Relaxed structures: P42/nmc ZrO2(001) on Fd-3m MgAl2O4(100)

5 cells of ZrO2(001) on 2 of MgAl2O4(100), with [2-10] along [001]; the film is strained by +0.3% and +0.3% in the plane and +0.1% along its normal. The learned potential PET-MAD placed the film on the substrate, for up to three pairs of terminations. DFT then relaxed up to 6 Å on each side of the interface, with the rest of the substrate held and the rest of the film rigid, and the same atoms of each slab alone.

The strained slab of P42/nmc ZrO2(001) alone (70 O and 35 Zr atoms), relaxed in r2SCAN+rVV10:
105
Lattice="5.7005 5.7005 0 -5.7005 5.7005 0 0 0 30.72" pbc="T T F"
O 0.173 3.787 6.569
O -3.248 4.927 6.569
O 4.733 6.067 6.569
O 1.313 7.207 6.569
O -2.108 8.347 6.569
Zr -0.397 2.076 7.505
Zr 4.163 4.356 7.505
Zr 0.743 5.496 7.505
Zr -2.677 6.636 7.505
Zr 1.883 8.917 7.505
O 1.314 1.508 8.436
O -2.106 2.648 8.436
O 2.454 4.928 8.436
O -0.966 6.069 8.436
O 0.174 9.489 8.436
O 0.173 3.788 9.173
O -3.247 4.928 9.173
O 4.734 6.068 9.173
O 1.313 7.208 9.173
O -2.107 8.348 9.173
Zr 1.882 3.213 10.144
Zr -1.538 4.353 10.144
Zr -4.959 5.493 10.144
Zr 3.022 6.633 10.144
Zr -0.398 7.773 10.144
O 1.311 1.503 11.143
O -2.109 2.643 11.143
O 2.451 4.923 11.143
O -0.969 6.063 11.143
O 0.171 9.484 11.143
O 0.171 3.783 11.748
O -3.249 4.923 11.748
O 4.731 6.063 11.748
O 1.311 7.203 11.748
O -2.109 8.343 11.748
Zr -0.398 2.072 12.758
Zr 4.163 4.352 12.758
Zr 0.742 5.492 12.758
Zr -2.678 6.632 12.758
Zr 1.883 8.912 12.758
O 1.313 1.504 13.795
O -2.107 2.644 13.795
O 2.454 4.924 13.795
O -0.967 6.064 13.795
O 0.173 9.485 13.795
O 0.174 3.784 14.325
O -3.246 4.924 14.325
O 4.735 6.064 14.325
O 1.314 7.204 14.325
O -2.106 8.344 14.325
Zr 1.882 3.211 15.361
Zr -1.538 4.351 15.361
Zr -4.958 5.491 15.361
Zr 3.022 6.631 15.361
Zr -0.398 7.771 15.361
O 1.312 1.502 16.397
O -2.108 2.642 16.397
O 2.452 4.922 16.397
O -0.968 6.062 16.397
O 0.172 9.483 16.397
O 0.171 3.782 16.926
O -3.25 4.922 16.926
O 4.731 6.062 16.926
O 1.311 7.202 16.926
O -2.109 8.342 16.926
Zr -0.398 2.072 17.962
Zr 4.163 4.352 17.962
Zr 0.742 5.492 17.962
Zr -2.678 6.632 17.962
Zr 1.883 8.912 17.962
O 1.315 1.509 18.966
O -2.105 2.649 18.966
O 2.455 4.929 18.966
O -0.965 6.069 18.966
O 0.175 9.489 18.966
O 0.173 3.785 19.579
O -3.248 4.925 19.579
O 4.733 6.065 19.579
O 1.313 7.205 19.579
O -2.108 8.345 19.579
Zr 1.876 3.202 20.579
Zr -1.545 4.342 20.579
Zr -4.965 5.482 20.579
Zr 3.016 6.622 20.579
Zr -0.405 7.762 20.579
O 1.325 1.488 21.546
O -2.095 2.628 21.546
O 2.465 4.909 21.546
O -0.955 6.049 21.546
O 0.185 9.469 21.546
O 0.19 3.765 22.286
O -3.23 4.906 22.286
O 4.751 6.046 22.286
O 1.33 7.186 22.286
O -2.09 8.326 22.286
Zr -0.38 2.055 23.217
Zr 4.18 4.335 23.217
Zr 0.76 5.476 23.217
Zr -2.66 6.616 23.217
Zr 1.9 8.896 23.217
O 1.329 1.485 24.159
O -2.091 2.625 24.159
O 2.469 4.905 24.159
O -0.951 6.045 24.159
O 0.189 9.466 24.159
